Relaxed surfaces of Mg2Zn (Fddd)

Miller indices refer to the conventional cell with roughly a = 5.4 Å, b = 9.3 Å, c = 18.9 Å. A slab's termination, or an adsorbate's site, needn't be the most stable one. Unless it was free, the lattice is the bulk crystal's, which may come from another functional.

A (013) slab with N added as an adsorbate (64 Mg, 1 N and 32 Zn atoms), relaxed in r2SCAN with the first 48 atoms held:
97
Lattice="10.8297 0 0 0 16.7685 0 0 0 23.3445" pbc="T T F"
Zn 4.609 7.802 6.052
Zn 10.024 7.802 6.052
Zn 0.806 16.186 6.052
Zn 6.221 16.186 6.052
Mg 3.521 3.365 6.322
Mg 8.935 3.365 6.322
Mg 1.894 11.749 6.322
Mg 7.309 11.749 6.322
Mg 3.527 0.037 6.486
Mg 8.942 0.037 6.486
Mg 0.589 5.438 6.496
Mg 6.004 5.438 6.496
Mg 1.888 8.421 6.486
Mg 7.302 8.421 6.486
Mg 4.826 13.823 6.496
Mg 10.241 13.823 6.496
Mg 0.753 2.039 6.9
Mg 6.168 2.039 6.9
Mg 4.662 10.424 6.9
Mg 10.077 10.424 6.9
Zn 3.266 5.997 7.108
Zn 8.681 5.997 7.108
Zn 2.149 14.381 7.108
Zn 7.564 14.381 7.108
Zn 1.961 4.076 8.483
Zn 7.376 4.076 8.483
Zn 3.453 12.461 8.483
Zn 8.868 12.461 8.483
Mg 4.592 7.946 8.829
Mg 10.007 7.946 8.829
Mg 0.823 16.33 8.829
Mg 6.238 16.33 8.829
Mg 3.382 1.706 9.093
Mg 8.797 1.706 9.093
Mg 2.032 10.09 9.093
Mg 7.447 10.09 9.093
Mg 4.662 4.569 9.163
Mg 10.077 4.569 9.163
Mg 0.753 12.954 9.163
Mg 6.168 12.954 9.163
Mg 1.887 6.675 9.508
Mg 7.302 6.675 9.508
Mg 3.528 15.059 9.508
Mg 8.943 15.059 9.508
Zn 0.672 2.196 9.757
Zn 6.087 2.196 9.757
Zn 4.743 10.58 9.757
Zn 10.158 10.58 9.757
Zn 10.119 0.24 10.992
Zn 4.663 0.285 11.097
Zn 0.721 8.661 11.082
Zn 6.099 8.695 11.066
Mg 8.931 12.525 11.311
Mg 1.87 4.199 11.378
Mg 7.263 4.216 11.38
Mg 3.52 12.605 11.374
Mg 7.419 0.729 11.734
Mg 4.762 6.31 11.702
Mg 10.167 6.27 11.711
Mg 8.845 9.139 11.744
Mg 0.758 14.692 11.661
Mg 6.134 14.684 11.691
Mg 9.838 2.879 11.817
Mg 3.418 9.175 11.759
Mg 4.571 2.896 11.989
Mg 0.834 11.305 12.021
Mg 6.215 11.282 12.024
Mg 1.828 0.978 12.082
Zn 2.07 6.788 12.348
Zn 7.464 6.815 12.294
Zn 8.849 15.09 12.299
Zn 3.414 15.24 12.404
Zn 7.561 13.179 13.699
Mg 10.05 0.269 13.782
Zn 9.024 4.687 13.816
Zn 3.512 4.846 13.786
Zn 2.134 13.364 13.822
Mg 4.907 0.401 13.937
Mg 0.837 8.826 13.95
Mg 6.274 8.794 13.93
N 1.04 1.154 14.125
Mg 6.292 5.417 14.339
Mg 10.21 13.74 14.317
Mg 7.659 2.349 14.378
Mg 0.825 5.426 14.408
Mg 8.963 10.78 14.377
Mg 3.533 10.858 14.357
Mg 4.849 13.799 14.361
Zn 10.654 2.801 14.467
Mg 9.04 7.376 14.486
Mg 3.617 7.488 14.535
Mg 2.489 2.469 14.637
Mg 7.449 15.771 14.586
Mg 1.916 16.101 14.55
Zn 5.063 3.046 14.749
Zn 6.234 11.401 14.801
Zn 0.841 11.455 14.798

A (013) slab (64 Mg and 32 Zn atoms), relaxed in r2SCAN with the first 48 atoms held:
96
Lattice="10.8297 0 0 0 16.7685 0 0 0 23.3445" pbc="T T F"
Zn 4.609 7.802 6.052
Zn 10.024 7.802 6.052
Zn 0.806 16.186 6.052
Zn 6.221 16.186 6.052
Mg 3.521 3.365 6.322
Mg 8.935 3.365 6.322
Mg 1.894 11.749 6.322
Mg 7.309 11.749 6.322
Mg 3.527 0.037 6.486
Mg 8.942 0.037 6.486
Mg 0.589 5.438 6.496
Mg 6.004 5.438 6.496
Mg 1.888 8.421 6.486
Mg 7.302 8.421 6.486
Mg 4.826 13.823 6.496
Mg 10.241 13.823 6.496
Mg 0.753 2.039 6.9
Mg 6.168 2.039 6.9
Mg 4.662 10.424 6.9
Mg 10.077 10.424 6.9
Zn 3.266 5.997 7.108
Zn 8.681 5.997 7.108
Zn 2.149 14.381 7.108
Zn 7.564 14.381 7.108
Zn 1.961 4.076 8.483
Zn 7.376 4.076 8.483
Zn 3.453 12.461 8.483
Zn 8.868 12.461 8.483
Mg 4.592 7.946 8.829
Mg 10.007 7.946 8.829
Mg 0.823 16.33 8.829
Mg 6.238 16.33 8.829
Mg 3.382 1.706 9.093
Mg 8.797 1.706 9.093
Mg 2.032 10.09 9.093
Mg 7.447 10.09 9.093
Mg 4.662 4.569 9.163
Mg 10.077 4.569 9.163
Mg 0.753 12.954 9.163
Mg 6.168 12.954 9.163
Mg 1.887 6.675 9.508
Mg 7.302 6.675 9.508
Mg 3.528 15.059 9.508
Mg 8.943 15.059 9.508
Zn 0.672 2.196 9.757
Zn 6.087 2.196 9.757
Zn 4.743 10.58 9.757
Zn 10.158 10.58 9.757
Zn 4.745 0.272 11.082
Zn 10.159 0.272 11.082
Zn 0.671 8.656 11.082
Zn 6.085 8.656 11.082
Mg 1.884 4.175 11.334
Mg 7.299 4.175 11.334
Mg 3.532 12.559 11.334
Mg 8.946 12.56 11.333
Mg 2.035 0.758 11.74
Mg 7.45 0.758 11.74
Mg 4.662 6.291 11.684
Mg 10.077 6.291 11.683
Mg 3.38 9.142 11.74
Mg 8.795 9.142 11.74
Mg 0.755 14.676 11.683
Mg 6.17 14.676 11.683
Mg 4.58 2.899 12.01
Mg 9.994 2.899 12.01
Mg 0.836 11.284 12.01
Mg 6.251 11.283 12.01
Zn 1.961 6.772 12.356
Zn 7.376 6.771 12.355
Zn 3.456 15.156 12.354
Zn 8.871 15.156 12.354
Zn 3.267 4.846 13.741
Zn 8.682 4.847 13.741
Zn 2.151 13.231 13.741
Zn 7.566 13.231 13.74
Mg 4.677 0.426 13.934
Mg 10.091 0.427 13.934
Mg 0.745 8.812 13.934
Mg 6.157 8.811 13.934
Mg 1.903 2.426 14.363
Mg 7.318 2.426 14.364
Mg 0.593 5.408 14.353
Mg 6.007 5.408 14.353
Mg 3.516 10.81 14.364
Mg 8.931 10.81 14.362
Mg 4.826 13.793 14.352
Mg 10.241 13.792 14.352
Mg 3.512 7.478 14.528
Mg 8.928 7.48 14.527
Mg 1.906 15.864 14.528
Mg 7.322 15.863 14.528
Zn 4.618 3.042 14.793
Zn 10.033 3.043 14.794
Zn 0.801 11.428 14.793
Zn 6.217 11.429 14.794
